Relaxed crystal structures

Mg7NiO8 (P4/mmm), relaxed in r2SCAN+U:
{"group": "P4/mmm", "cell": {"a": 2.973, "c": 16.796}, "sites": [["Ni", "1a", 0, 0, 0], ["Mg", "2h", 0.5, 0.5, 0.1236], ["Mg", "2g", 0, 0, 0.2498], ["Mg", "2h", 0.5, 0.5, 0.3748], ["Mg", "1b", 0, 0, 0.5], ["O", "1c", 0.5, 0.5, 0], ["O", "2g", 0, 0, 0.1249], ["O", "2h", 0.5, 0.5, 0.2496], ["O", "2g", 0, 0, 0.3748], ["O", "1d", 0.5, 0.5, 0.5]]}

Mg7NiO8 (P4/nmm), relaxed in r2SCAN+U:
{"group": "P4/nmm", "origin": 2, "cell": {"a": 2.973, "c": 33.603}, "sites": [["Ni", "2c", 0.25, 0.25, 0.031], ["O", "2c", 0.25, 0.25, 0.0936], ["Mg", "2c", 0.25, 0.25, 0.156], ["O", "2c", 0.25, 0.25, 0.2185], ["Mg", "2c", 0.25, 0.25, 0.281], ["O", "2c", 0.25, 0.25, 0.3436], ["Mg", "2c", 0.25, 0.25, 0.4062], ["O", "2c", 0.25, 0.25, 0.4687], ["Mg", "2c", 0.25, 0.25, 0.5313], ["O", "2c", 0.25, 0.25, 0.5938], ["Mg", "2c", 0.25, 0.25, 0.6564], ["O", "2c", 0.25, 0.25, 0.719], ["Mg", "2c", 0.25, 0.25, 0.7815], ["O", "2c", 0.25, 0.25, 0.8441], ["Mg", "2c", 0.25, 0.25, 0.9071], ["O", "2c", 0.25, 0.25, 0.9691]]}
